Relaxed structures: amorphous Sn78Hf14Zn8 oxide

A learned potential made each cell by melting and quenching, and DFT then relaxed it at 0 K.

A cell of the glass, with its volume free (Hf5O67Sn27Zn3), relaxed in r2SCAN+rVV10:
102
Lattice="10.8976 0 0 0 10.8976 0 0 0 10.8976" pbc="T T T"
Sn 7.25 0.088 0.01
O 9.181 0.626 0.108
O 1.696 10.29 0.091
O 5.713 9.705 0.199
O 4.566 5.298 0.294
Sn 5.357 3.286 0.471
O 9.847 6.572 0.486
O 10.013 3.906 0.749
O 1.044 1.87 0.833
O 1.755 4.433 0.812
O 7.379 3.422 0.879
Sn 8.487 5.128 1.023
Sn 5.962 7.91 1.039
Sn 0.217 8.015 1.16
Sn 2.921 6.094 1.256
O 7.013 6.348 1.677
O 4.205 7.64 1.909
O 7.045 0.628 1.962
O 0.251 9.77 2.128
Sn 0.542 3.492 2.177
Hf 1.512 0.504 2.32
O 5.007 3.017 2.374
Zn 7.865 2.338 2.456
O 1.711 7.3 2.496
O 7.121 8.723 2.557
O 3.098 10.354 2.635
O 9.724 7.863 2.669
O 9.935 2.236 2.8
O 3.042 5.135 3.007
O 2.013 2.423 3.147
O 0.215 5.053 3.327
O 8.362 5.101 3.333
Sn 7.992 7.093 3.446
Sn 3.286 8.687 3.617
Sn 6.793 10.395 3.651
Hf 3.756 3.413 3.888
Hf 10.376 9.283 4.02
O 8.798 10.637 3.971
O 0.476 0.251 4.124
Hf 1.585 6.05 4.29
O 5.157 9.177 4.251
O 7.87 2.633 4.375
O 5.676 0.821 4.632
Sn 9.763 1.452 4.597
O 1.276 8.435 4.681
O 5.161 4.657 4.876
O 3.451 7.109 4.859
Sn 7.207 4.471 4.964
O 6.776 6.583 5.024
O 9.129 7.788 4.981
O 2.291 4.42 5.258
O 3.561 2.132 5.474
O 3.012 10.065 5.732
O 7.087 9.916 5.892
Zn 6.713 1.698 6.02
Sn 4.97 6.496 6.018
Sn 4.969 10.27 6.004
O 0.262 2.021 6.053
O 0.539 6.326 6.087
O 10.365 9.569 6.231
O 8.711 1.242 6.386
Sn 2.094 2.867 6.492
O 8.529 5.086 6.592
Sn 9.546 6.78 6.616
Sn 1.436 9.304 6.624
O 6.645 3.457 6.673
O 5.096 8.459 7.069
Sn 8.562 10.098 7.195
O 3.516 5.7 7.277
O 5.419 0.825 7.357
Sn 10.071 2.206 7.723
O 0.742 3.909 7.688
O 6.024 6.068 7.844
O 8.532 8.093 7.822
Sn 1.444 5.839 7.862
O 1.999 7.834 7.956
O 2.782 2.241 8.33
Hf 7.297 4.419 8.274
O 9.764 0.253 8.388
O 1.392 10.234 8.44
O 10.438 6.439 8.461
O 8.621 2.959 8.814
Sn 5.765 8.85 8.946
O 7.253 10.239 8.889
Sn 4.447 1.295 9.012
Sn 4.42 5.602 9.111
O 4.099 10.173 9.082
O 5.548 3.872 9.304
O 0.253 2.017 9.448
O 2.463 4.975 9.415
Sn 9.032 7.313 9.681
Sn 2.552 8.953 9.653
O 4.319 7.611 9.762
O 8.107 5.45 9.87
Sn 0.02 10.834 9.989
Sn 1.877 3.075 10.158
O 7.082 7.813 10.178
O 6.059 1.551 10.273
O 10.191 8.906 10.357
Zn 9.295 2.516 10.618
O 3.674 2.289 10.688
O 1.825 7.431 10.847

A cell of the glass, with its volume free (Hf5O67Sn27Zn3), relaxed in r2SCAN+rVV10:
102
Lattice="10.8614 0 0 0 10.8614 0 0 0 10.8614" pbc="T T T"
O 4.907 4.338 0.038
O 9.824 3.844 0.226
O 9.008 0.891 0.315
O 7.171 6.909 0.63
Sn 1.638 8.496 0.674
O 3.349 9.671 0.691
O 1.471 1.051 0.762
Sn 8.836 5.574 1.014
O 6.809 1.72 1.074
O 2.136 4.281 1.121
O 4.068 6.944 1.075
O 3.737 2.173 1.248
O 6.335 9.642 1.225
Sn 10.52 0.003 1.253
O 7.433 4.135 1.3
Sn 8.755 2.56 1.445
Sn 5.541 3.188 1.607
O 9.495 7.418 1.738
O 1.433 6.89 2.02
Sn 4.671 8.729 1.958
Sn 1.713 2.537 2.149
Sn 7.72 8.358 2.091
O 10.607 1.936 2.226
O 0.901 9.58 2.217
Sn 2.99 5.618 2.422
O 8.979 9.94 2.393
O 4.789 4.764 2.667
O 9.855 5.105 2.816
O 6.072 7.767 3.087
O 5.509 2.236 3.412
O 8.382 2.641 3.448
Sn 10.734 7.045 3.372
O 3.42 9.207 3.368
O 2.56 1.378 3.644
O 1.998 4.097 3.65
O 7.39 5.576 3.711
Hf 1.692 10.353 4.022
O 3.651 6.535 4.116
O 10.738 0.139 4.281
O 7.197 10.585 4.265
Sn 5.585 5.827 4.366
O 9.215 7.957 4.418
Sn 8.812 4.438 4.548
O 1.164 8.255 4.561
Sn 9.081 10.048 4.556
Sn 7.089 1.682 4.693
Sn 3.96 2.48 4.72
O 10.813 5.925 5.059
O 4.609 4.24 5.261
Sn 3.107 8.097 5.269
O 5.121 8.494 5.507
O 10.3 3.274 5.556
Sn 1.148 4.325 5.564
O 7.372 3.433 5.683
O 2.758 10.072 5.668
O 5.377 1.388 5.777
Zn 4.709 10.406 5.927
O 2.435 2.748 6.081
O 8.399 0.933 6.225
O 8.469 5.657 6.252
O 9.408 9.413 6.45
O 5.768 6.055 6.543
Hf 9.639 7.285 6.519
O 2.343 5.399 6.664
O 0.633 0.563 6.91
Zn 4.184 4.799 7.109
Sn 9.851 1.924 7.193
O 3.34 7.71 7.245
Sn 5.542 7.945 7.404
O 6.035 10.041 7.44
O 3.793 0.697 7.465
Hf 7.17 4.56 7.454
O 7.845 7.92 7.599
O 10.727 5.868 7.658
O 0.422 8.229 7.711
Sn 2.092 1.628 7.762
Hf 8.03 10.103 7.818
O 5.524 3.386 7.893
Sn 5.466 1.403 8.121
O 0.484 2.898 8.203
O 8.807 3.505 8.172
Hf 1.785 6.688 8.247
Sn 0.383 10.015 8.534
O 9.644 0.336 8.596
O 7.288 1.067 8.805
O 3.803 5.63 8.974
O 6.893 5.612 9.128
O 2.006 0.071 9.184
Sn 10.292 4.527 9.167
O 3.088 2.414 9.394
O 5.474 7.965 9.375
O 1.337 5.064 9.547
Zn 7.978 7.429 9.557
O 7.943 9.45 9.779
O 2.099 7.679 9.898
O 5.099 0.577 10.019
O 9.464 6.201 10.059
Sn 3.007 4.203 10.161
Sn 5.399 6.244 10.345
O 0.106 9.52 10.589
Sn 7.047 0.162 10.687
Sn 3.238 0.69 10.721

A cell of the glass, with its volume free (Hf5O66Sn27Zn2), relaxed in r2SCAN+rVV10:
100
Lattice="10.851 0 0 0 10.851 0 0 0 10.851" pbc="T T T"
O 7.101 2.628 0.128
O 9.678 2.469 0.18
Sn 2.581 0.106 0.328
O 4.106 9.636 0.359
O 8.673 0.073 0.526
Sn 5.613 5.79 0.527
O 8.675 7.73 0.651
O 2.492 4.858 0.771
O 0.816 9.858 0.811
O 1.266 1.552 0.852
Zn 2.569 3.004 0.985
O 5.118 3.924 1.046
Sn 7.547 9.372 1.135
O 7.606 5.383 1.341
Sn 10.331 0.885 1.464
Sn 8.492 3.533 1.498
O 5.554 7.315 1.746
Sn 1.342 6.079 1.805
Hf 4.347 8.81 2.248
O 9.983 4.878 2.309
O 2.595 7.652 2.35
O 6.041 10.009 2.252
Sn 8.861 6.721 2.389
O 10.806 7.394 2.4
O 2.799 10.439 2.53
O 3.182 2.562 2.748
Sn 1.143 9.074 2.653
O 9.552 2.22 2.798
O 7.995 8.459 2.948
O 10.378 10.303 2.914
Sn 5.132 3.141 2.955
O 7.159 3.174 3.029
O 1.506 4.954 3.508
O 7.983 0.199 3.72
O 4.74 4.872 3.81
O 5.145 1.495 4.087
Hf 3.06 1.154 4.204
O 4.615 9.271 4.205
Sn 6.827 9.6 4.294
Sn 8.103 1.987 4.399
Sn 10.503 4.757 4.432
O 9.164 6.298 4.364
O 0.87 8.769 4.633
O 1.189 0.743 4.652
Sn 3.134 4.985 4.904
Sn 10.445 10.392 4.929
O 8.991 3.647 5.145
O 3.217 6.966 5.244
O 6.502 7.753 5.196
O 2.761 3.041 5.368
O 8.792 9.223 5.606
O 9.465 1.099 5.776
O 0.903 5.604 5.844
Hf 8.254 7.067 6.042
Sn 4.667 8.342 5.974
O 6.893 2.236 6.111
O 3.614 0.638 6.164
Sn 1.429 7.564 6.194
O 6.098 10.085 6.209
O 6.758 5.53 6.478
O 2.822 8.906 6.725
O 0.436 3.432 6.811
O 10.369 7.684 6.828
O 3.752 4.884 6.937
Sn 7.847 3.841 6.986
O 9.155 5.416 7.009
O 0.374 10.331 6.963
Sn 5.489 0.926 7.088
Sn 10.529 1.648 7.392
Sn 2.594 3.186 7.397
Sn 2.471 10.621 7.627
Hf 9.463 9.354 7.687
O 4.99 7.533 7.812
Sn 0.096 5.234 7.925
O 7.954 7.937 7.857
Sn 5.423 5.52 8.013
O 1.603 1.53 8.115
O 4.297 2.309 8.081
O 1.603 6.72 8.143
O 9.052 2.813 8.256
O 4.444 10.336 8.357
O 6.475 3.831 8.475
O 9.485 0.35 8.641
O 6.499 1.14 8.921
O 1.662 4.225 8.93
O 9.901 8.541 9.391
O 9.815 5.593 9.542
Sn 4.921 8.791 9.524
O 2.036 9.95 9.45
O 4.36 4.69 9.601
Hf 8.509 7.038 9.631
O 6.614 6.194 9.671
Sn 8.31 1.534 9.775
Sn 2.583 5.832 9.778
Sn 5.31 2.723 9.875
Zn 0.767 8.61 10.134
O 6.786 8.97 10.161
O 4.097 7.091 10.328
O 3.782 1.743 10.809
O 1.211 6.889 10.809

A cell of the glass, with its volume free (Hf4O65Sn27Zn3), relaxed in r2SCAN+rVV10:
99
Lattice="10.757 0 0 0 10.757 0 0 0 10.757" pbc="T T T"
O 0.502 3.894 0.12
O 3.544 3.728 0.154
Hf 3.701 10.661 0.214
O 2.208 1.396 0.591
Sn 6.757 9.725 0.608
O 10.111 1.154 0.669
Sn 3.978 5.78 0.742
O 10.533 6.823 0.691
O 2.281 9.029 0.781
O 5.607 0.633 0.991
Sn 9.712 4.872 1.011
Sn 7.036 2.124 1.471
Sn 8.944 7.795 1.528
Sn 1.983 3.185 1.565
O 7.895 0.298 1.763
O 8.366 3.596 1.961
O 4.388 7.334 1.984
O 7.037 8.317 2.19
O 3.791 10.46 2.218
O 3.04 4.892 2.295
O 10.135 9.149 2.402
Sn 9.785 0.389 2.475
O 8.854 6.035 2.47
O 0.435 4.247 2.689
O 5.982 5.255 2.734
Sn 3.027 8.698 2.748
O 0.689 1.521 3.044
O 5.791 2.62 2.968
Zn 5.137 0.741 3.175
O 3.091 2.526 3.15
O 1.524 7.536 3.301
O 8.815 1.816 3.633
Sn 4.434 4.111 3.562
Sn 7.734 4.693 3.685
Hf 5.775 7.301 3.76
Zn 0.767 5.862 3.934
O 1.869 10.021 3.969
Sn 10.442 2.923 4.146
O 4.463 8.769 4.24
O 6.684 0.107 4.362
Hf 0.278 8.858 4.377
Hf 2.322 1.132 4.506
O 4.277 5.989 4.513
O 9.791 10.43 4.593
O 9.49 4.519 4.761
O 7.222 6.262 4.822
O 10.195 7.151 4.846
O 4.162 0.697 4.931
O 7.21 3.431 5.324
Sn 8.259 0.723 5.382
O 1.24 2.719 5.41
O 3.981 3.652 5.519
O 6.554 8.413 5.505
Sn 5.406 10.068 5.742
O 1.512 5.776 5.869
O 9.54 2.164 6.094
Zn 5.574 2.911 6.236
Sn 3.436 5.48 6.311
O 1.143 8.643 6.371
O 1.852 0.582 6.552
O 5.874 1.111 6.828
Sn 8.626 4.002 6.766
Sn 0.048 6.951 6.796
Sn 7.517 7.128 6.756
O 9.166 5.882 6.99
Sn 0.515 2.011 7.232
O 4.664 6.712 7.153
O 8.01 10.703 7.181
O 9.274 8.309 7.289
O 4.354 9.492 7.348
O 6.929 5.289 7.506
Sn 2.385 9.654 7.566
O 10.591 3.851 7.777
O 2.871 4.54 8.107
O 5.36 3.37 8.243
O 7.932 2.966 8.35
O 6.813 8.155 8.351
O 10.316 0.725 8.46
Sn 6.534 1.498 8.681
O 0.489 6.549 8.727
Sn 4.874 7.854 8.744
Sn 8.88 9.669 8.702
O 2.758 8.054 8.819
O 1.677 2.422 8.924
Sn 3.658 2.861 9.119
Sn 1.128 4.689 9.108
O 2.345 10.603 9.317
O 4.581 1.117 9.419
Sn 6.832 4.603 9.371
O 7.489 0.096 9.727
O 10.751 9.347 9.752
O 5.338 6.023 10.029
Sn 0.679 0.619 10.12
O 8.44 5.296 10.305
Sn 1.237 7.793 10.288
O 5.036 9.117 10.387
O 6.525 2.9 10.494
O 2.249 6.048 10.553
O 8.297 8.654 10.604

A cell of the glass, with its volume free (Hf5O65Sn26Zn3), relaxed in r2SCAN+rVV10:
99
Lattice="10.7537 0 0 0 10.7537 0 0 0 10.7537" pbc="T T T"
O 4.837 1.328 0.146
Sn 2.701 9.429 0.295
O 1.039 2.51 0.494
Hf 7.799 4.541 0.451
Sn 3.106 2.248 0.733
O 3.013 7.474 0.707
Hf 5.952 9.332 0.907
O 8.164 8.942 1.068
Sn 7.852 1.442 1.194
O 8.449 6.378 1.243
O 1.216 5.702 1.286
Sn 10.099 9.524 1.4
Sn 0.053 3.948 1.657
O 1.322 9.985 1.668
O 8.88 3.137 1.863
O 3.311 3.796 1.904
O 4.043 9.673 1.884
O 5.772 7.594 1.983
O 9.412 0.526 2.205
O 6.742 4.773 2.235
O 6.518 2.203 2.448
Zn 3.981 7.298 2.478
O 6.564 10.405 2.58
O 3.248 1.264 2.763
Sn 7.293 6.627 2.82
Zn 5.133 1.002 3.059
O 10.469 8.314 3.059
O 0.9 2.695 3.211
O 10.323 5.136 3.179
Sn 0.981 6.508 3.201
O 2.446 7.896 3.441
Hf 2.602 9.985 3.402
Sn 2.919 3.189 3.733
Hf 7.086 3.557 3.899
Hf 10.32 1.362 3.987
O 7.862 8.16 4.01
O 2.658 5.217 4.117
O 4.999 3.562 4.399
O 8.718 2.429 4.521
O 7.65 5.517 4.505
Sn 7.169 10.169 4.48
O 1.196 0.117 4.627
O 5.287 6.685 4.661
O 3.992 9.923 4.738
O 9.149 10.365 4.795
O 5.996 1.011 4.94
Sn 9.797 8.428 5.039
O 0.354 6.861 5.098
O 3.116 2.177 5.55
Sn 3.887 5.735 5.671
Sn 7.02 6.95 5.843
O 6.354 8.963 5.846
O 10.745 1.991 5.903
O 7.018 3.38 6.125
Sn 5.201 2.506 6.189
O 3.216 7.621 6.442
Sn 1.678 1.026 6.507
O 8.744 7.573 6.496
Sn 4.48 9.222 6.495
Sn 8.947 2.704 6.66
O 2.084 5.256 6.73
O 0.375 8.868 6.725
Sn 1.271 7.069 6.826
O 9.475 4.619 6.876
O 4.428 4.284 7.022
O 8.151 0.898 7.161
O 5.663 6.812 7.339
O 3.22 10.604 7.356
O 0.476 0.265 7.98
O 5.672 10.067 8.014
O 5.245 1.936 8.121
O 1.929 2.36 8.079
Sn 2.814 4.176 8.321
O 0.201 6.839 8.528
Sn 7.512 10.568 8.593
O 9.834 2.728 8.67
Sn 10.002 4.844 8.752
O 8.721 8.982 8.793
Sn 10.753 9.221 8.769
Sn 4.256 0.459 9.069
O 3.405 6.135 9.08
O 8.276 5.848 9.338
Sn 5.357 6.484 9.257
O 1.213 4.739 9.406
O 1.844 8.611 9.374
Sn 0.524 1.593 9.508
Zn 5.598 3.002 9.838
O 3.664 3.399 9.909
O 6.458 7.902 10.114
O 4.471 9.478 10.121
O 2.439 0.597 10.165
O 5.999 4.924 10.212
Sn 1.658 6.584 10.257
Sn 8.482 7.565 10.348
O 10.29 10.683 10.321
O 7.454 2.679 10.4
O 7.088 0.066 10.528
O 9.805 4.514 10.744
O 10.477 8.019 10.728

A cell of the glass, with its volume free (Hf5O67Sn27Zn3), relaxed in r2SCAN+rVV10:
102
Lattice="10.7478 0 0 0 10.7478 0 0 0 10.7478" pbc="T T T"
O 3.789 5.812 0.072
Sn 9.544 8.782 0.113
O 1.315 3.967 0.158
Sn 10.054 5.13 0.315
Sn 2.282 7.497 0.313
O 0.409 1.135 0.356
O 0.931 9.007 0.366
Sn 9.232 1.54 0.506
O 6.563 3.948 0.615
O 4.199 8.502 0.641
O 5.846 0.204 0.714
O 8.466 10.45 0.668
O 2.877 0.285 0.896
Sn 2.034 2.324 0.868
O 4.113 2.783 0.926
O 9.64 3.367 1.305
O 0.809 6.205 1.315
Sn 4.857 4.694 1.376
O 7.676 1.892 1.74
O 8.674 5.555 1.869
O 6.605 8.842 1.94
O 5.822 6.336 1.975
O 9.41 8.118 1.959
O 2.815 7.373 2.299
Sn 7.104 0.082 2.378
Sn 7.81 3.804 2.424
Zn 7.695 7.124 2.412
Sn 4.78 7.947 2.529
O 3.31 4.482 2.742
O 2.273 2.023 2.805
Sn 2.652 10.706 2.874
O 9.266 0.061 3.103
Sn 1.796 5.837 3.071
O 5.386 1.139 3.18
O 5.839 3.815 3.201
O 4.174 9.551 3.51
Sn 10.14 8.941 3.598
O 1.251 9.61 3.602
Hf 4.082 2.719 3.695
O 0.488 4.666 4.025
O 8.129 2.387 4.257
O 0.427 7.23 4.347
O 5.727 7.549 4.337
O 7.978 4.996 4.415
O 8.623 7.634 4.443
O 7.049 10.222 4.437
O 3.299 0.885 4.633
O 3.053 6.419 4.677
Sn 5.129 0.103 4.937
Sn 9.528 1.076 4.851
O 0.658 1.679 5.005
Hf 9.683 5.841 5.214
O 9.949 9.881 5.408
O 3.084 3.356 5.451
Sn 7.069 3.549 5.506
O 5.572 2.075 5.647
Sn 4.87 6.315 5.627
Sn 7.205 8.523 5.614
Sn 1.095 3.578 5.653
Hf 1.863 7.65 5.867
O 9.814 3.866 5.981
O 5.351 4.468 6.085
Zn 1.98 0.553 6.193
O 2.79 9.355 6.204
O 5.541 9.55 6.386
O 0.977 5.692 6.46
O 6.568 6.881 6.627
O 9.15 1.112 6.891
O 9.117 6.292 7.143
O 3.626 7.03 7.055
O 3.702 0.889 7.225
Sn 4.293 2.798 7.155
O 0.411 8.143 7.252
O 7.679 3.539 7.425
O 8.175 8.831 7.391
Sn 9.924 9.88 7.415
O 0.933 2.762 7.512
O 0.926 0.1 7.762
Sn 9.638 2.925 7.795
Sn 4.101 9.492 7.797
O 3.359 4.282 8.156
Sn 0.162 6.376 8.229
Hf 7.502 6.854 8.487
O 5.944 5.432 8.756
Sn 4.041 6.1 8.842
O 5.44 2.545 8.947
O 5.283 7.898 8.884
Zn 1.75 3.665 9.045
O 10.527 4.519 8.996
O 5.238 10.499 9.137
O 1.991 6.569 9.238
O 2.748 9.202 9.215
Sn 6.986 3.786 9.396
O 10.068 10.031 9.401
O 8.621 2.381 9.526
O 2.641 1.662 9.654
O 8.242 5.321 9.707
Hf 1.408 10.572 9.719
O 10.045 7.016 9.949
O 7.647 8.183 10.102
Sn 4.576 1.27 10.337
Sn 5.903 9.12 10.516
